Relaxed surfaces of NaCu3Ga2Nb2O12 (Pn-3)

Miller indices refer to the conventional cell with roughly a = 7.4 Å. A slab's termination, or an adsorbate's site, needn't be the most stable one. Unless it was free, the lattice is the bulk crystal's, which may come from another functional.

A (100) slab (12 Cu, 8 Ga, 4 Na, 8 Nb and 48 O atoms, net moment 0.8 μB), relaxed in r2SCAN with the first 32 atoms held:
80
Lattice="7.3796 0 0 0 7.5425 0 0 0 29.5523" pbc="T T F"
O 5.528 4.228 12.434
O 0.573 5.656 12.439
O 3.116 5.658 12.439
O 5.541 7.086 12.434
Ga 0 0 12.938
Nb 3.69 0 12.938
Nb 0 3.771 12.938
Ga 3.69 3.771 12.938
O 1.839 0.457 13.442
O 4.263 1.885 13.436
O 6.806 1.887 13.436
O 1.851 3.314 13.442
Cu 1.845 1.886 14.779
Cu 5.535 1.886 14.779
O 4.09 4.336 14.774
O 6.98 4.336 14.784
Na 1.845 5.657 14.779
Cu 5.535 5.657 14.779
O 4.09 6.978 14.784
O 6.98 6.978 14.774
O 1.851 0.457 16.116
O 4.263 1.887 16.121
O 6.806 1.885 16.121
O 1.839 3.314 16.116
Nb 0 0 16.62
Ga 3.69 0 16.62
Ga 0 3.771 16.62
Nb 3.69 3.771 16.62
O 5.541 4.228 17.124
O 0.573 5.658 17.118
O 3.116 5.656 17.118
O 5.528 7.086 17.124
Na 1.947 5.761 7.275
O 4.33 4.092 7.429
O 6.764 4.115 7.465
Cu 5.533 5.511 7.472
O 4.173 6.678 7.482
O 6.88 6.728 7.551
Cu 5.557 2.781 7.871
O 1.902 0.249 8.675
O 1.804 3.538 8.661
O 4.227 1.899 8.808
O 6.87 1.917 8.803
Nb 0.119 0.062 9.115
Ga 3.779 7.474 9.159
Nb 3.482 3.719 9.327
Ga 0.043 3.879 9.343
O 3.147 5.625 9.817
O 0.57 5.673 9.812
O 5.533 4.329 9.877
O 5.552 7.038 9.893
Na 5.572 1.796 11.035
O 0.412 0.523 11.089
O 3.292 0.523 11.094
Cu 1.827 1.81 11.122
O 0.43 3.191 11.117
O 3.252 3.157 11.137
Cu 1.842 5.691 11.105
Cu 5.541 5.68 11.134
Na 5.535 1.885 18.295
Cu 1.845 1.886 18.409
O 0.427 0.579 18.516
O 3.33 0.552 18.517
O 0.36 3.219 18.517
O 3.263 3.192 18.516
Cu 1.845 5.657 18.527
Cu 5.535 5.657 18.516
O 0.353 5.659 19.9
O 3.336 5.655 19.899
Nb 3.67 0.004 20.245
Nb 0.019 3.767 20.245
O 5.513 4.032 20.246
O 5.556 7.282 20.246
Ga 0.074 0.014 20.272
Ga 3.616 3.758 20.272
O 3.754 1.871 20.975
O 7.315 1.9 20.975
O 1.836 0.022 21.133
O 1.853 3.749 21.133
Cu 1.845 1.886 21.384

A (100) slab (12 Cu, 8 Ga, 4 Na, 8 Nb and 48 O atoms), relaxed in r2SCAN:
80
Lattice="7.3796 0 0 0 7.5425 0 0 0 29.5471" pbc="T T F"
O 1.855 4.179 7.215
O 4.344 1.755 7.551
O 6.67 2.209 7.551
Ga 3.298 3.157 7.857
Na 2.215 7.056 8.098
Nb 0.573 3.245 8.286
O 1.89 1.839 8.37
Cu 5.488 1.773 8.968
O 4.165 4.234 9.128
Cu 5.424 5.63 9.132
O 4.145 6.836 9.214
O 6.671 6.94 9.246
O 6.848 4.438 9.278
Cu 1.904 1.761 10.316
O 6.961 1.915 10.274
O 1.708 3.59 10.266
O 4.129 1.813 10.425
O 1.849 7.516 10.453
Nb 7.307 7.324 11.005
Ga 3.737 7.356 10.998
Nb 3.678 3.834 11.117
Ga 7.287 3.799 11.147
O 5.473 4.176 11.606
O 0.415 5.599 11.622
O 3.163 5.56 11.624
O 5.492 7.064 11.691
O 3.175 3.103 12.801
O 3.204 0.447 12.881
O 0.342 0.511 12.852
Cu 1.758 1.794 12.919
O 0.357 3.161 12.88
Na 5.489 1.776 12.951
Cu 1.777 5.607 13.002
Cu 5.474 5.622 13.004
O 5.44 4.142 14.259
O 5.49 7.034 14.333
O 0.435 5.598 14.391
O 3.118 5.587 14.376
Nb 3.609 7.486 14.737
Ga 7.325 7.494 14.722
Ga 3.635 3.723 14.825
Nb 7.299 3.715 14.81
O 4.125 1.826 15.157
O 6.808 1.816 15.171
O 1.8 3.263 15.214
O 1.75 0.37 15.288
Cu 5.467 1.836 16.545
Cu 1.784 1.85 16.543
Na 1.799 5.547 16.596
Cu 5.448 5.566 16.628
O 6.894 4.218 16.667
O 4.032 4.282 16.695
O 4.047 6.933 16.667
O 6.864 6.874 16.746
O 1.783 0.405 17.941
O 4.105 1.828 17.925
O 6.852 1.789 17.923
O 1.803 3.293 17.856
Ga 3.597 0.028 18.4
Nb 7.368 0.063 18.43
Ga 0.048 3.585 18.549
Nb 3.618 3.553 18.542
O 5.539 3.744 19.094
O 0.439 5.585 19.122
Cu 5.594 5.533 19.231
O 3.271 5.687 19.273
O 5.398 7.361 19.281
O 3.159 0.667 20.269
O 0.455 3.065 20.333
O 2.981 3.169 20.301
O 0.476 0.462 20.419
Cu 1.734 1.859 20.415
Cu 1.798 5.545 20.579
O 5.58 5.61 21.177
Nb 4.263 7.016 21.262
Na 5.905 3.285 21.449
Ga 6.987 6.929 21.69
O 0.655 5.526 21.996
O 2.98 5.981 21.996
O 5.544 0.408 22.332

A (100) slab (12 Cu, 8 Ga, 4 Na, 8 Nb and 48 O atoms), relaxed in r2SCAN with the first 28 atoms held:
80
Lattice="7.3796 0 0 0 7.5425 0 0 0 28.2154" pbc="T T F"
Nb 0 0 11.596
Ga 3.69 0 11.596
Ga 0 3.771 11.596
Nb 3.69 3.771 11.596
O 5.541 4.228 12.1
O 0.573 5.658 12.094
O 3.116 5.656 12.094
O 5.528 7.086 12.1
O 0.4 0.565 13.442
O 3.29 0.565 13.432
Cu 1.845 1.886 13.437
Na 5.535 1.886 13.437
O 0.4 3.207 13.432
O 3.29 3.207 13.442
Cu 1.845 5.657 13.437
Cu 5.535 5.657 13.437
O 5.528 4.228 14.774
O 0.573 5.656 14.779
O 3.116 5.658 14.779
O 5.541 7.086 14.774
Ga 0 0 15.278
Nb 3.69 0 15.278
Nb 0 3.771 15.278
Ga 3.69 3.771 15.278
O 1.839 0.457 15.782
O 4.263 1.885 15.776
O 6.806 1.887 15.776
O 1.851 3.314 15.782
O 5.545 3.867 7.267
O 5.527 7.448 7.266
O 3.377 5.629 7.518
O 0.315 5.686 7.519
Nb 3.8 7.369 7.949
Ga 3.762 3.775 7.993
Nb 7.271 3.946 7.95
Ga 7.309 7.54 7.992
O 1.845 0.436 8.059
O 1.847 3.336 8.061
O 4.118 1.908 8.544
O 6.954 1.865 8.545
Cu 1.845 1.885 9.476
Na 1.846 5.658 9.715
Cu 5.535 1.886 9.762
O 6.942 4.333 9.769
O 4.134 4.356 9.78
Cu 5.535 5.657 9.821
O 4.128 6.982 9.769
O 6.935 6.959 9.779
O 1.842 0.437 10.953
O 1.847 3.334 10.956
O 4.264 1.895 11.148
O 6.805 1.877 11.15
Cu 5.54 1.844 17.083
Cu 1.82 1.853 17.095
O 6.95 4.33 17.147
O 4.098 4.382 17.144
Na 1.812 5.735 17.085
Cu 5.552 5.717 17.104
O 4.108 7.023 17.129
O 6.974 7.012 17.138
O 1.839 0.354 18.389
O 4.221 1.889 18.366
O 6.824 1.866 18.39
O 1.824 3.321 18.407
Nb 3.677 3.663 18.884
Ga 7.308 3.639 18.966
Nb 0.041 0.057 19.078
Ga 3.603 0.091 19.115
O 0.204 5.671 19.612
O 3.404 5.688 19.579
O 5.506 3.832 19.692
O 5.483 7.448 19.693
Cu 5.46 5.647 19.94
Cu 1.781 4.898 20.523
O 0.552 0.836 20.704
O 3.24 0.931 20.769
Cu 1.864 2.086 20.843
O 0.57 3.405 20.804
O 3.056 3.483 20.842
Na 5.442 1.859 21.064

A (110) slab (12 Cu, 8 Ga, 4 Na, 8 Nb and 48 O atoms), relaxed in r2SCAN with the first 32 atoms held:
80
Lattice="7.3796 0 0 0 10.541 0 0 0 24.6112" pbc="T T F"
O 1.839 4.338 10.929
O 5.541 9.609 10.929
O 1.839 0.426 11.012
Cu 1.845 2.382 10.971
Cu 5.535 2.382 10.971
Ga 0 5.017 10.971
Nb 3.69 5.017 10.971
O 5.541 5.696 11.012
Cu 1.845 7.653 10.971
Cu 5.535 7.653 10.971
Ga 0 10.288 10.971
Nb 3.69 10.288 10.971
O 4.263 3.321 11.931
O 6.806 3.319 11.932
O 0.573 8.59 11.932
O 3.116 8.591 11.931
O 4.09 0.632 12.686
O 6.98 0.625 12.679
O 0.4 5.896 12.679
O 3.29 5.903 12.686
O 1.851 2.294 12.926
O 5.528 7.564 12.926
Nb 0 2.319 13.605
Ga 3.69 2.319 13.605
Cu 1.845 4.954 13.605
Na 5.535 4.954 13.605
Nb 0 7.589 13.605
Ga 3.69 7.589 13.605
Na 1.845 10.225 13.605
Cu 5.535 10.225 13.605
O 5.528 2.344 14.285
O 1.851 7.615 14.285
O 0.557 0.799 7.477
O 3.23 0.76 7.465
O 4.149 6.031 7.465
O 6.823 6.07 7.477
O 5.543 2.281 7.7
O 1.836 7.551 7.7
Na 2.038 5.033 8.13
Na 5.342 10.304 8.13
Cu 5.481 5.098 8.277
Cu 1.899 10.369 8.277
Ga 3.697 2.277 8.443
Nb 7.263 2.259 8.446
Nb 0.116 7.53 8.446
Ga 3.683 7.548 8.443
O 1.837 2.671 8.928
O 5.543 7.941 8.928
O 4.131 4.117 9.155
O 6.907 4.162 9.162
O 0.473 9.432 9.162
O 3.248 9.387 9.155
O 4.221 1.386 10.043
O 6.843 1.367 10.033
O 0.537 6.638 10.033
O 3.159 6.656 10.043
O 0.452 4.016 14.524
O 3.307 4.06 14.53
O 4.073 9.33 14.53
O 6.928 9.287 14.524
O 0.551 1.219 15.285
O 6.829 6.489 15.285
O 3.162 1.36 15.42
O 4.217 6.63 15.42
Ga 0.068 4.835 16.194
Nb 3.546 4.839 16.196
Nb 3.834 10.11 16.196
Ga 7.312 10.105 16.194
Cu 1.721 2.253 16.28
Cu 5.659 7.523 16.28
Cu 5.811 2.462 16.375
Cu 1.568 7.732 16.375
O 5.461 4.398 16.476
O 1.918 9.669 16.476
O 5.627 0.511 16.559
O 1.753 5.782 16.559
O 0.248 3.117 17.044
O 7.132 8.388 17.044
O 2.93 3.361 17.133
O 4.45 8.631 17.133

A (310) slab (30 Cu, 20 Ga, 10 Na, 20 Nb and 120 O atoms, net moment 1.9 μB), relaxed in r2SCAN with the first 80 atoms held:
200
Lattice="7.3796 0 0 0 23.7956 0 0 0 26.794" pbc="T T F"
Nb 0 3.418 11.325
Ga 3.69 3.418 11.325
Cu 1.845 9.367 11.325
Cu 5.535 9.367 11.325
Nb 0 15.316 11.325
Ga 3.69 15.316 11.325
Cu 1.845 21.265 11.325
Cu 5.535 21.265 11.325
O 5.528 3.139 11.945
O 1.851 15.037 11.945
O 0.4 7.035 12.078
O 3.29 7.038 12.088
O 4.09 18.936 12.088
O 6.98 18.933 12.078
O 5.541 11.139 12.154
O 1.839 23.037 12.154
O 0.573 1.78 12.382
O 3.116 1.778 12.383
O 4.263 13.676 12.383
O 6.806 13.678 12.382
Cu 1.845 5.781 12.492
Na 5.535 5.781 12.492
Ga 0 11.73 12.492
Nb 3.69 11.73 12.492
Na 1.845 17.679 12.492
Cu 5.535 17.679 12.492
Ga 0 23.627 12.492
Nb 3.69 23.627 12.492
O 0.573 9.781 12.602
O 3.116 9.783 12.601
O 4.263 21.681 12.601
O 6.806 21.679 12.602
O 5.541 0.422 12.83
O 1.839 12.32 12.83
O 0.4 4.526 12.905
O 3.29 4.523 12.896
O 4.09 16.421 12.896
O 6.98 16.424 12.905
O 5.528 8.422 13.038
O 1.851 20.32 13.038
Cu 1.845 2.195 13.659
Cu 5.535 2.195 13.659
Nb 0 8.143 13.659
Ga 3.69 8.143 13.659
Cu 1.845 14.092 13.659
Cu 5.535 14.092 13.659
Nb 0 20.041 13.659
Ga 3.69 20.041 13.659
O 1.851 7.865 14.279
O 5.528 19.763 14.279
O 4.09 11.764 14.422
O 6.98 11.761 14.412
O 0.4 23.658 14.412
O 3.29 23.662 14.422
O 5.541 3.967 14.488
O 1.839 15.865 14.488
O 4.263 6.504 14.717
O 6.806 6.506 14.716
O 0.573 18.403 14.716
O 3.116 18.401 14.717
Ga 0 4.557 14.826
Nb 3.69 4.557 14.826
Na 1.845 10.506 14.826
Cu 5.535 10.506 14.826
Ga 0 16.455 14.826
Nb 3.69 16.455 14.826
Cu 1.845 22.404 14.826
Na 5.535 22.404 14.826
O 0.573 2.609 14.936
O 3.116 2.611 14.935
O 4.263 14.509 14.935
O 6.806 14.507 14.936
O 1.839 5.148 15.164
O 4.09 9.249 15.23
O 6.98 9.252 15.239
O 5.541 17.046 15.164
O 0.4 21.15 15.239
O 3.29 21.146 15.23
O 5.528 1.25 15.372
O 1.851 13.148 15.372
O 5.628 2.244 7.295
O 1.751 14.142 7.295
Na 2.088 8.265 7.476
O 6.995 9.134 7.525
O 4.261 9.191 7.489
Na 5.292 20.163 7.476
O 0.384 21.032 7.525
O 3.119 21.089 7.489
O 3.549 4.133 7.815
O 3.831 16.03 7.815
O 0.326 0.173 7.895
Nb 3.865 2.29 7.926
O 1.551 2.785 7.94
Cu 5.593 8.039 7.851
O 7.054 12.071 7.895
Nb 3.515 14.187 7.926
O 5.828 14.682 7.94
Cu 1.787 19.937 7.851
O 3.258 0.486 7.985
Ga 7.323 1.946 7.966
O 4.122 12.383 7.985
Ga 0.056 13.843 7.966
O 6.773 6.666 8.298
O 4.341 6.755 8.281
O 1.974 10.52 8.337
O 0.607 18.564 8.298
O 3.039 18.653 8.281
O 5.406 22.417 8.337
Nb 0.155 10.483 8.735
Ga 3.89 10.613 8.669
Nb 7.225 22.381 8.735
Ga 3.49 22.511 8.669
Cu 1.915 4.46 8.78
Cu 5.465 16.358 8.78
Cu 5.524 5.542 9.087
Cu 1.856 17.44 9.087
O 1.885 6.344 9.533
O 5.495 18.242 9.533
O 5.581 10.342 9.667
O 1.798 22.239 9.667
O 6.883 2.132 9.822
O 4.231 2.265 9.804
O 0.496 14.029 9.822
O 3.149 14.163 9.804
Na 1.807 0.88 10.073
Ga 0.098 7.039 10.133
O 0.584 8.888 10.103
O 3.125 8.897 10.113
Na 5.573 12.778 10.073
Ga 7.282 18.937 10.133
O 4.255 20.795 10.113
O 6.795 20.786 10.103
Cu 5.526 0.954 10.222
O 6.901 4.992 10.196
Nb 3.589 7.047 10.198
Cu 1.853 12.852 10.222
O 0.479 16.89 10.196
Nb 3.79 18.945 10.198
O 4.234 5.1 10.373
O 3.146 16.997 10.373
O 5.54 7.626 10.532
O 1.84 19.524 10.532
O 0.543 11.615 10.572
O 3.245 11.705 10.578
O 6.837 23.513 10.572
O 4.134 23.603 10.578
O 1.837 3.567 10.691
O 5.542 15.465 10.691
Nb 0.029 1.105 15.913
Ga 3.634 1.155 15.94
Nb 7.351 13.003 15.913
Ga 3.746 13.052 15.94
Cu 1.806 6.875 16.105
Cu 5.599 6.909 16.06
Cu 1.78 18.806 16.06
Cu 5.573 18.772 16.105
O 1.863 0.978 16.709
O 5.516 12.876 16.709
O 4.057 4.351 16.797
O 6.966 4.377 16.791
O 3.323 16.249 16.797
O 0.414 16.275 16.791
O 1.893 8.766 17.017
O 5.487 20.664 17.017
Ga 7.367 9.136 17.113
Nb 3.764 9.16 17.069
Ga 0.012 21.034 17.113
Nb 3.616 21.057 17.069
Cu 5.495 3.117 17.291
O 4.209 7.331 17.343
O 0.258 11.077 17.287
Cu 1.885 15.015 17.291
O 3.171 19.229 17.343
O 7.122 22.975 17.287
O 7.041 7.287 17.367
O 0.338 19.185 17.367
O 3.435 10.997 17.61
Cu 5.599 11.282 17.611
O 3.944 22.894 17.61
Cu 1.781 23.18 17.611
O 4.221 1.734 17.662
O 6.809 1.717 17.666
O 0.571 13.615 17.666
O 3.158 13.632 17.662
Cu 5.491 0.28 17.847
Cu 1.888 12.178 17.847
O 1.934 5.963 17.872
O 5.586 9.488 17.903
O 5.445 17.861 17.872
O 1.794 21.386 17.903
Ga 3.761 5.679 18.069
Ga 3.618 17.577 18.069
Na 1.872 2.891 18.152
Na 5.507 14.789 18.152
Nb 7.217 5.45 18.332
Nb 0.163 17.348 18.332
O 5.371 5.427 18.948
O 2.008 17.325 18.948
O 0.614 4.397 19.505
O 6.766 16.295 19.505

A (210) slab (24 Cu, 16 Ga, 8 Na, 16 Nb and 96 O atoms, net moment 1.9 μB), relaxed in r2SCAN with the first 72 atoms held:
160
Lattice="7.3796 0 0 0 16.7863 0 0 0 29.0861" pbc="T T F"
O 4.263 5.142 11.751
O 6.806 5.144 11.75
O 5.541 2.598 11.877
O 4.09 7.932 11.878
O 6.98 7.936 11.887
Ga 0 3.23 12.13
Nb 3.69 3.23 12.13
Nb 0 11.623 12.13
Ga 3.69 11.623 12.13
O 1.839 3.862 12.382
O 0.4 15.31 12.373
O 3.29 15.315 12.382
O 0.573 1.316 12.51
O 3.116 1.318 12.509
O 5.528 11.434 12.783
Cu 1.845 5.732 12.957
Cu 5.535 5.732 12.957
Cu 1.845 14.125 12.957
Na 5.535 14.125 12.957
O 5.528 0.031 13.131
O 0.573 10.148 13.404
O 3.116 10.146 13.405
O 1.839 7.603 13.532
O 0.4 12.941 13.541
O 3.29 12.936 13.532
Ga 0 8.234 13.784
Nb 3.69 8.234 13.784
Nb 0 16.627 13.784
Ga 3.69 16.627 13.784
O 4.09 3.532 14.036
O 6.98 3.528 14.027
O 5.541 8.866 14.037
O 4.263 6.322 14.163
O 6.806 6.32 14.164
O 1.851 16.438 14.438
Na 1.845 2.343 14.611
Cu 5.535 2.343 14.611
Cu 1.845 10.736 14.611
Cu 5.535 10.736 14.611
O 1.851 5.035 14.785
O 4.263 15.151 15.06
O 6.806 15.153 15.059
O 4.09 1.154 15.186
O 6.98 1.158 15.195
O 5.541 12.607 15.186
Nb 0 4.845 15.438
Ga 3.69 4.845 15.438
Ga 0 13.238 15.438
Nb 3.69 13.238 15.438
O 0.4 8.532 15.682
O 3.29 8.537 15.691
O 1.839 13.87 15.691
O 0.573 11.324 15.818
O 3.116 11.326 15.817
O 5.528 4.656 16.092
Cu 1.845 7.347 16.266
Na 5.535 7.347 16.266
Cu 1.845 15.74 16.266
Cu 5.535 15.74 16.266
O 5.528 10.039 16.439
O 0.573 3.37 16.713
O 3.116 3.368 16.714
O 1.839 0.824 16.84
O 0.4 6.162 16.85
O 3.29 6.158 16.84
Ga 0 1.456 17.093
Nb 3.69 1.456 17.093
Nb 0 9.849 17.093
Ga 3.69 9.849 17.093
O 5.541 2.088 17.345
O 4.09 13.541 17.345
O 6.98 13.536 17.336
O 4.242 0.239 7.545
O 6.977 0.108 7.601
Na 1.925 16.073 7.644
O 6.628 2.992 7.689
Cu 5.561 15.872 8.058
O 1.924 1.727 8.151
O 5.729 9.783 8.183
O 4.139 11.958 8.292
O 3.471 8.251 8.527
Nb 0.052 1.699 8.579
Cu 1.979 6.917 8.562
Cu 5.485 7.967 8.601
O 6.76 14.559 8.673
O 4.25 14.74 8.656
Nb 3.83 10.301 8.812
O 1.736 10.69 8.78
Ga 3.646 1.357 8.902
O 0.3 7.988 8.922
Na 5.309 4.184 9.037
O 3.147 5.445 9.047
Ga 0.094 9.836 8.982
O 0.693 5.45 9.058
Cu 5.52 13.31 9.442
O 5.489 1.421 9.639
Cu 1.895 4.144 9.592
Cu 1.759 12.434 9.66
O 5.494 6.534 9.759
O 1.798 14.274 10.021
O 3.301 3.019 10.113
O 0.529 0.149 10.164
O 3.033 0.05 10.16
O 0.533 3.016 10.227
Ga 0.019 15.112 10.427
Nb 3.616 14.935 10.5
Ga 3.732 6.468 10.597
Nb 7.343 6.492 10.584
O 6.976 10.224 10.711
O 4.113 10.299 10.652
O 6.904 12.996 10.845
O 5.508 15.738 10.817
O 4.154 13.121 10.931
O 1.851 6.592 11.145
Cu 1.801 0.717 11.312
Cu 5.553 0.748 11.339
Cu 5.538 9.103 11.346
O 1.879 11.64 11.418
Na 1.847 9.097 11.501
O 4.251 16.362 17.414
O 6.825 16.358 17.422
O 1.836 9.753 17.731
Cu 5.555 12.393 17.864
Na 1.823 12.494 17.901
Cu 1.798 4.044 17.957
Cu 5.569 3.97 17.994
O 1.864 15.049 17.997
O 4.253 8.309 18.152
O 4.156 11.137 18.47
O 6.947 11.161 18.474
Nb 3.656 6.481 18.619
O 6.944 8.415 18.634
O 5.534 6.018 18.745
Ga 0.067 6.551 18.7
Ga 3.646 14.822 18.848
Nb 7.271 14.838 18.93
O 3.285 1.628 19.062
O 0.511 1.778 19.102
O 3.207 4.684 19.117
O 0.491 4.825 19.32
O 1.962 7.231 19.288
O 5.481 14.905 19.371
Cu 1.847 0.528 19.594
Cu 5.347 8.911 19.562
Na 5.549 0.533 19.656
Cu 2.031 9.102 19.727
O 5.504 3.27 19.8
O 3.428 13.153 20.005
O 0.449 13.389 19.996
O 0.473 16.256 20.032
Ga 3.695 3.163 20.105
O 3.065 16.111 20.09
Ga 0.057 11.652 20.23
Nb 3.863 11.411 20.304
Nb 0.317 3.214 20.489
O 1.752 10.859 20.451
O 3.83 9.354 20.553
O 5.699 11.357 20.876
O 2.149 3.105 21.064
O 6.937 2.978 22.01

A (100) slab (24 Cu, 16 Ga, 8 Na, 16 Nb and 96 O atoms), relaxed in r2SCAN:
160
Lattice="7.3796 0 0 0 15.085 0 0 0 29.5574" pbc="T T F"
Na 1.646 13.308 7.108
O 4.523 11.386 7.292
O 6.983 11.607 7.442
Cu 5.619 12.845 7.398
O 6.817 14.238 7.474
Cu 5.716 10.006 7.742
O 3.995 13.571 7.924
O 7.258 9.013 8.242
Cu 1.986 9.363 8.194
O 1.966 7.528 8.468
O 3.998 9.238 8.517
O 1.931 11.216 8.518
O 1.859 0.159 8.611
O 1.898 3.593 8.621
O 7.033 1.927 8.743
O 4.08 1.856 8.86
Nb 0.02 0.129 9.001
Nb 3.715 11.759 9.146
Ga 3.696 0 9.202
Nb 3.6 3.568 9.33
Ga 0.084 3.652 9.319
Nb 0.14 7.404 9.336
Ga 3.726 7.464 9.318
Ga 0.138 11.614 9.286
O 5.625 7.093 9.395
O 5.582 4.142 9.512
O 0.495 5.543 9.677
O 5.574 11.773 9.747
O 3.405 5.628 9.808
O 5.536 14.788 9.847
O 0.492 13.314 9.961
O 3.09 13.337 10.055
Cu 5.498 5.573 10.871
O 3.305 10.865 10.95
Na 5.625 1.805 11.044
O 0.464 8.119 11.017
O 3.296 8.155 11.047
Cu 1.92 9.517 11.039
Na 5.407 9.55 11.046
O 0.426 10.76 10.985
O 0.483 0.6 11.135
O 0.491 3.134 11.144
Cu 1.919 5.584 11.056
Cu 5.599 13.311 11.074
O 3.169 0.622 11.182
Cu 1.804 1.848 11.174
O 3.161 3.157 11.153
Cu 1.781 13.302 11.276
O 5.547 7.07 12.225
O 5.524 4.168 12.323
O 5.536 11.806 12.364
O 0.537 5.638 12.465
O 3.18 5.631 12.541
O 5.518 14.695 12.466
O 0.506 13.238 12.577
O 3.078 13.24 12.593
Ga 3.69 11.336 12.838
Nb 3.704 7.468 12.887
Ga 7.361 7.508 12.884
Nb 7.359 11.31 12.893
Nb 3.687 0.03 13.02
Ga 7.369 0.077 12.981
Ga 3.706 3.768 13.007
Nb 7.366 3.862 13.007
O 1.839 7.99 13.347
O 6.792 9.427 13.341
O 1.851 10.85 13.336
O 4.25 9.441 13.361
O 1.831 0.481 13.539
O 4.257 1.909 13.511
O 6.811 1.917 13.501
O 1.84 3.337 13.512
O 4.143 7.031 14.739
O 6.948 7.009 14.706
Cu 1.878 9.44 14.689
Cu 5.518 9.444 14.705
O 4.121 11.875 14.729
O 6.936 11.859 14.732
O 4.133 4.317 14.826
O 6.949 4.332 14.829
Na 1.89 5.676 14.791
Cu 5.531 5.675 14.798
Na 1.8 13.218 14.766
Cu 5.538 13.217 14.759
O 6.926 14.574 14.818
Cu 1.812 1.897 14.868
Cu 5.552 1.902 14.853
O 4.122 14.551 14.851
O 1.859 8.024 16.018
O 6.812 9.451 16.046
O 1.85 10.88 16.046
O 4.258 9.46 16.056
O 1.851 0.447 16.211
O 4.277 1.885 16.216
O 6.819 1.899 16.196
O 1.839 3.308 16.221
Nb 0.003 7.573 16.538
Ga 3.701 7.62 16.576
Ga 7.363 11.311 16.55
Nb 3.703 11.405 16.551
Ga 0 3.793 16.719
Nb 3.711 3.768 16.665
Nb 7.366 15.011 16.671
Ga 3.709 15.051 16.673
O 0.612 5.698 16.964
O 3.184 5.695 16.98
O 0.509 13.174 17.017
O 5.551 7.152 17.092
O 3.152 13.18 17.093
O 5.533 4.264 17.193
O 5.546 11.711 17.234
O 5.522 14.613 17.333
Cu 1.909 5.759 18.282
O 3.207 8.143 18.422
O 0.521 8.164 18.375
Cu 1.886 9.39 18.383
O 0.529 10.699 18.405
O 3.199 10.676 18.413
O 0.394 0.613 18.51
O 3.226 0.576 18.54
Cu 1.77 1.975 18.519
Na 5.662 2.008 18.511
Cu 5.47 5.769 18.483
Na 5.444 9.348 18.514
Cu 1.771 13.126 18.501
O 3.264 3.218 18.573
O 0.385 3.323 18.608
Cu 5.571 13.115 18.687
O 0.6 5.794 19.502
O 3.197 5.771 19.597
O 5.534 7.245 19.711
O 0.284 13.171 19.75
O 5.496 4.231 19.811
O 3.195 13.086 19.881
O 5.488 11.685 20.045
Nb 0.09 11.11 20.227
Ga 3.606 11.195 20.238
O 5.445 14.636 20.163
Nb 3.55 14.947 20.222
Ga 7.344 15.007 20.239
Ga 3.552 4.072 20.271
Nb 7.354 4.216 20.411
Ga 7.373 7.543 20.355
Nb 3.67 7.671 20.556
O 6.99 9.399 20.698
O 4.036 9.469 20.814
O 1.831 7.702 20.946
O 1.792 11.136 20.936
O 7.072 1.696 21.041
O 1.758 3.673 21.039
O 1.724 15.071 21.089
O 3.811 1.47 21.315
Cu 1.704 1.82 21.364
O 7.074 6.028 21.633
Cu 5.353 2.463 21.816
O 4.086 4.064 22.115
O 4.253 6.695 22.083
Cu 5.45 5.303 22.16
O 6.546 3.843 22.265
Na 2.044 5.766 22.449
